Relaxed structures: Sc2S2Te

Biaxial strain was applied to Sc2S2Te in the (001) plane. Positive strain is tensile. Indices refer to the conventional cell of the ordered crystal (Immm). The atoms and the rest of the lattice relaxed, so that the only stress is the imposed one.

Sc2S2Te (Immm), relaxed in PBEsol (GPAW):
{"group": "Immm", "cell": {"a": 3.849, "b": 5.051, "c": 12.383}, "sites": [["S", "4j", 0, 0.5, 0.1928], ["Sc", "4i", 0, 0, 0.1722], ["Te", "2b", 0, 0.5, 0.5]]}

Sc2S2Te (Immm), relaxed in AM05 (VASP):
{"group": "Immm", "cell": {"a": 3.863, "b": 5.067, "c": 12.468}, "sites": [["S", "4j", 0, 0.5, 0.1943], ["Sc", "4i", 0, 0, 0.1719], ["Te", "2b", 0, 0.5, 0.5]]}

Sc2S2Te (Immm), -1.5% biaxial strain in the (001) plane, relaxed in HSE06 (VASP):
{"group": "Immm", "cell": {"a": 3.848, "b": 5.014, "c": 12.788}, "sites": [["S", "4j", 0, 0.5, 0.1984], ["Sc", "4i", 0, 0, 0.1688], ["Te", "2b", 0, 0.5, 0.5]]}

Sc2S2Te (Immm), -1.5% biaxial strain in the (001) plane, relaxed in PBEsol (GPAW):
{"group": "Immm", "cell": {"a": 3.791, "b": 4.975, "c": 12.536}, "sites": [["S", "4j", 0, 0.5, 0.1931], ["Sc", "4i", 0, 0, 0.1711], ["Te", "2b", 0, 0.5, 0.5]]}

Sc2S2Te (Immm), -1.5% biaxial strain in the (001) plane, relaxed in r2SCAN (VASP):
{"group": "Immm", "cell": {"a": 3.858, "b": 5.023, "c": 12.794}, "sites": [["S", "4j", 0, 0.5, 0.1976], ["Sc", "4i", 0, 0, 0.1691], ["Te", "2b", 0, 0.5, 0.5]]}

Sc2S2Te (Immm), +1.5% biaxial strain in the (001) plane, relaxed in HSE06 (VASP):
{"group": "Immm", "cell": {"a": 3.965, "b": 5.167, "c": 12.488}, "sites": [["S", "4j", 0, 0.5, 0.1977], ["Sc", "4i", 0, 0, 0.171], ["Te", "2b", 0, 0.5, 0.5]]}

Sc2S2Te (Immm), +1.5% biaxial strain in the (001) plane, relaxed in PBEsol (GPAW):
{"group": "Immm", "cell": {"a": 3.907, "b": 5.126, "c": 12.237}, "sites": [["S", "4j", 0, 0.5, 0.1926], ["Sc", "4i", 0, 0, 0.1731], ["Te", "2b", 0, 0.5, 0.5]]}

Sc2S2Te (Immm), +1.5% biaxial strain in the (001) plane, relaxed in r2SCAN (VASP):
{"group": "Immm", "cell": {"a": 3.976, "b": 5.176, "c": 12.495}, "sites": [["S", "4j", 0, 0.5, 0.1969], ["Sc", "4i", 0, 0, 0.1713], ["Te", "2b", 0, 0.5, 0.5]]}

Sc2S2Te (Immm), +3% biaxial strain in the (001) plane, relaxed in HSE06 (VASP):
{"group": "Immm", "cell": {"a": 4.024, "b": 5.244, "c": 12.351}, "sites": [["S", "4j", 0, 0.5, 0.1976], ["Sc", "4i", 0, 0, 0.172], ["Te", "2b", 0, 0.5, 0.5]]}

Sc2S2Te (Immm), +3% biaxial strain in the (001) plane, relaxed in PBEsol (GPAW):
{"group": "Immm", "cell": {"a": 3.965, "b": 5.202, "c": 12.099}, "sites": [["S", "4j", 0, 0.5, 0.1926], ["Sc", "4i", 0, 0, 0.1741], ["Te", "2b", 0, 0.5, 0.5]]}

Sc2S2Te (Immm), +3% biaxial strain in the (001) plane, relaxed in r2SCAN (VASP):
{"group": "Immm", "cell": {"a": 4.035, "b": 5.253, "c": 12.355}, "sites": [["S", "4j", 0, 0.5, 0.1967], ["Sc", "4i", 0, 0, 0.1724], ["Te", "2b", 0, 0.5, 0.5]]}

Sc2S2Te (Immm), +3% biaxial strain in the (001) plane, relaxed in AM05 (VASP):
{"group": "Immm", "cell": {"a": 3.979, "b": 5.218, "c": 12.193}, "sites": [["S", "4j", 0, 0.5, 0.1943], ["Sc", "4i", 0, 0, 0.1738], ["Te", "2b", 0, 0.5, 0.5]]}

Sc2S2Te (Immm), +3% biaxial strain in the (001) plane, other dimensions held, relaxed in HSE06 (VASP):
{"group": "Immm", "cell": {"a": 4.024, "b": 5.244, "c": 12.633}, "sites": [["S", "4j", 0, 0.5, 0.2011], ["Sc", "4i", 0, 0, 0.1708], ["Te", "2b", 0, 0.5, 0.5]]}

Sc2S2Te (Immm), +3% biaxial strain in the (001) plane, other dimensions held, relaxed in PBEsol (GPAW):
{"group": "Immm", "cell": {"a": 3.965, "b": 5.202, "c": 12.383}, "sites": [["S", "4j", 0, 0.5, 0.1963], ["Sc", "4i", 0, 0, 0.1727], ["Te", "2b", 0, 0.5, 0.5]]}

Sc2S2Te (Immm), +3% biaxial strain in the (001) plane, other dimensions held, relaxed in r2SCAN (VASP):
{"group": "Immm", "cell": {"a": 4.035, "b": 5.253, "c": 12.638}, "sites": [["S", "4j", 0, 0.5, 0.2001], ["Sc", "4i", 0, 0, 0.1712], ["Te", "2b", 0, 0.5, 0.5]]}
